Relaxed crystal structures

LiCaSb (Pnma), relaxed in r2SCAN+rVV10:
{"group": "Pnma", "cell": {"a": 7.622, "b": 4.618, "c": 8.263}, "sites": [["Li", "4c", 0.1521, 0.25, 0.073], ["Ca", "4c", 0.0092, 0.25, 0.7036], ["Sb", "4c", 0.269, 0.25, 0.4014]]}

LiCaSb (F-43m), relaxed in r2SCAN+rVV10:
{"group": "F-43m", "cell": {"a": 6.643}, "sites": [["Sb", "4a", 0, 0, 0], ["Ca", "4b", 0.5, 0.5, 0.5], ["Li", "4c", 0.25, 0.25, 0.25]]}
